Relaxed point defects in Cs5As3O10 (P41212)

Each is one defect in a periodic cell, named by the atoms that it adds and removes. Nearby atoms may have rearranged, and its site needn't be the most stable one. Unless it was free, the lattice is the bulk crystal's, which may come from another functional.

One O vacancy (As12Cs20O39), relaxed in r2SCAN:
71
Lattice="8.5303 0 0 0 8.5303 0 0 0 20.9669" pbc="T T T"
Cs 1.774 1.764 0.06
O 1.873 4.757 0.133
O 7.252 3.079 0.219
O 7.135 0.402 0.338
As 1.851 6.388 0.496
O 6.786 6.472 1.413
Cs 4.663 4.249 1.887
O 1.684 6.716 2.126
Cs 4.364 8.453 2.468
Cs 8.428 4.213 2.82
O 2.566 2.43 3.097
Cs 8.127 8.523 3.406
O 5.993 2.205 3.836
As 2.408 2.128 4.737
O 5.69 4.667 4.905
O 5.539 7.342 5.026
O 2.417 0.502 5.114
As 5.587 2.941 5.254
Cs 2.493 6.046 5.301
O 8.031 6.127 5.385
O 1.18 2.988 5.454
O 3.856 2.864 5.588
As 6.403 6.126 5.761
O 6.316 2.528 6.671
Cs 0.046 0.39 7.172
O 6.091 5.969 7.396
Cs 4.304 0.124 7.744
Cs 0.076 4.156 8.056
O 1.835 6.785 8.404
Cs 4.25 3.89 8.615
O 2.006 1.734 9.066
O 8.074 1.42 10.092
As 2.144 6.71 10.052
O 5.37 1.368 10.34
O 3.787 6.697 10.399
Cs 6.803 6.787 10.398
As 1.343 1.458 10.572
O 6.691 3.799 10.656
O 1.335 5.451 10.801
O 1.434 8.157 10.858
As 6.698 2.152 10.978
Cs 3.962 4.344 12.339
O 6.92 1.831 12.617
Cs 4.237 0.035 12.896
Cs 0.074 4.355 13.273
O 6.007 6.104 13.59
Cs 0.362 8.446 13.828
O 2.573 6.369 14.3
As 6.127 6.381 15.237
O 2.77 3.883 15.292
O 2.985 1.213 15.375
O 6.092 8.002 15.634
Cs 6.041 2.466 15.719
As 2.946 5.587 15.701
O 0.484 2.361 15.808
O 7.365 5.535 15.954
O 4.681 5.596 16.041
As 2.118 2.4 16.154
O 2.225 5.996 17.124
Cs 8.522 8.135 17.61
O 2.466 2.557 17.781
Cs 4.187 8.439 18.176
Cs 8.49 4.348 18.528
O 6.706 1.699 18.821
Cs 4.259 4.65 19.099
O 6.449 6.803 19.549
As 6.398 1.852 20.459
O 0.389 7.076 20.595
O 3.063 7.254 20.723
O 4.769 1.843 20.83
As 7.198 7.202 20.963
